Relaxed structures from a DFT study of an interstitial O2 molecule in amorphous In-Ga-Zn oxide (In:Ga:Zn = 1:1:2)

They can include metastable forms and reference structures, such as a clean host or a free molecule. Learned potentials proposed many of the starting structures, and made any amorphous part.

A periodic cell (Ga18In18O92Zn36, charge -2), relaxed in HSE06:
164
Lattice="12.801 0 0 0 12.801 0 0 0 12.801" pbc="T T T"
O 1.994 3.602 0.043
O 10.515 6.281 0.048
In 4.145 8.585 0.057
Zn 1.431 7.331 0.224
O 3.553 0.405 0.364
O 8.833 2.054 0.522
Zn 3.49 4.752 0.547
O 8.877 11.588 0.476
O 10.331 8.919 0.605
O 5.465 10.206 0.66
O 6.122 2.43 0.775
Zn 0.562 2.538 0.827
O 2.235 9.206 0.75
O 7.581 4.912 0.916
O 11.133 0.349 1.208
Zn 11.727 5.285 1.167
O 0.215 11.047 1.307
Zn 5.129 0.904 1.37
O 11.798 3.468 1.398
Ga 7.662 3.164 1.515
O 0.384 6.497 1.537
Zn 9.552 7.385 1.603
O 7.628 7.76 1.637
Zn 11.365 10.001 1.713
Ga 2.608 0.519 1.937
O 4.819 7.771 1.903
O 0.885 0.994 1.979
In 10.416 2.102 1.974
O 4.677 4.704 2.134
Zn 6.371 9.502 2.21
In 6.28 6.145 2.263
Zn 8.896 11.612 2.359
Ga 12.35 12.557 2.531
O 2.964 11.604 2.577
O 3.719 1.798 2.662
In 1.57 10.058 2.697
O 8.96 3.273 2.837
O 10.66 6.339 2.85
O 5.66 12.606 2.91
Ga 12.384 7.081 3.077
O 12.472 8.937 3.067
O 10.755 11.335 3.141
O 7.836 10.244 3.196
Ga 4.486 3.286 3.314
O 8.408 0.402 3.472
Ga 4.217 8.263 3.596
O 11.397 1.16 3.717
O 7.63 5.655 3.81
O 5.116 9.854 3.827
Ga 4.377 11.541 3.772
O 6.196 2.657 3.947
Ga 6.684 0.817 4.045
O 2.465 8.611 3.979
O 0.506 11.613 3.994
In 9.576 4.848 4.067
O 5.081 6.862 4.355
O 11.595 3.956 4.58
O 0.352 6.431 4.58
In 11.807 10.222 4.712
In 9.949 0.105 4.818
Ga 12.322 2.305 4.839
O 3.511 3.947 4.773
O 9.974 9.152 4.848
Ga 8.179 9.768 4.851
O 1.276 1.776 4.998
Zn 6.802 6.597 5.252
O 3.453 12.082 5.266
Zn 1.586 12.588 5.37
Zn 4.221 5.569 5.534
Zn 6.874 3.598 5.574
O 6.178 0.226 5.722
In 1.48 7.731 5.682
O 8.807 3.779 5.827
O 10.181 6.197 5.793
O 7.728 8.157 5.826
Ga 2.408 2.945 5.864
In 12.232 5.269 6.077
Ga 9.605 7.866 6.075
O 0.217 9.278 6.1
O 10.964 11.607 6.081
O 8.929 0.862 6.405
O 6.003 5.204 6.383
O 11.644 1.773 6.48
O 8.002 10.687 6.453
Zn 4.352 0.283 6.601
O 3.057 6.702 6.601
O 1.192 3.997 6.856
O 3.474 2.037 7.013
Zn 9.859 2.494 6.961
Ga 7.284 0.62 7.118
O 6.487 2.412 7.218
Zn 9.34 5.063 7.182
Zn 9.749 10.581 7.319
O 1.002 12.236 7.341
O 0.343 6.679 7.386
Zn 6.899 9.413 7.414
Zn 11.865 12.799 7.448
Zn 0.895 10.356 7.524
O 11.143 4.355 7.685
O 10.11 8.547 7.699
Zn 12.662 2.853 7.932
Zn 3.715 7.94 7.901
Zn 1.862 5.454 8.085
Zn 11.918 7.88 8.242
O 5.112 9.281 8.24
O 2.48 9.49 8.245
Zn 6.337 5.19 8.274
O 6.152 3.087 8.455
O 4.483 12.669 8.482
O 8.286 5.407 8.691
O 10.528 11.575 8.783
O 7.487 12.704 8.76
O 9.568 2.163 8.897
O 7.441 8.321 8.872
O 12.388 1.129 9.007
In 4.048 2.329 8.958
O 12.698 9.492 9.077
Zn 1.223 0.083 9.316
Zn 9.286 0.23 9.34
In 3.832 10.81 9.267
O 2.573 6.783 9.354
Zn 8.472 3.583 9.594
O 2.957 4.16 9.58
Zn 11.393 5.06 9.56
O 5.263 6.199 9.579
In 9.127 7.517 9.571
O 0.015 3.771 9.751
O 11.117 6.897 9.831
Zn 6.055 0.193 9.98
In 1.714 8.538 9.998
Ga 11.363 10.434 9.972
O 2.47 1.383 10.072
In 5.784 8.346 10.077
In 11.215 2.253 10.416
Ga 3.637 5.671 10.546
O 2.062 11.462 10.575
O 5.079 1.763 10.713
O 10.147 9.231 10.671
O 10.159 4.041 10.789
O 3.713 9.035 10.755
In 1.553 3.046 10.927
O 4.959 11.563 10.871
O 7.322 3.885 11.133
O 9.982 0.578 11.168
Zn 3.487 0.17 11.316
Zn 6.353 5.692 11.274
O 8.16 6.73 11.297
O 12.12 11.255 11.406
O 7.35 9.719 11.472
O 0.436 8.428 11.659
O 12.728 1.778 11.826
Ga 5.828 2.989 11.824
O 4.757 4.523 11.788
Zn 11.252 7.838 11.781
O 6.986 0.014 11.874
O 5.671 7.453 11.963
Ga 6.281 11.109 12.109
Zn 11.717 0.115 12.232
In 9.011 5.02 12.175
O 2.976 6.436 12.222
Zn 9.23 10.069 12.176
In 1.072 10.505 12.245
Ga 8.66 0.434 12.471
Zn 7.403 8.079 12.58
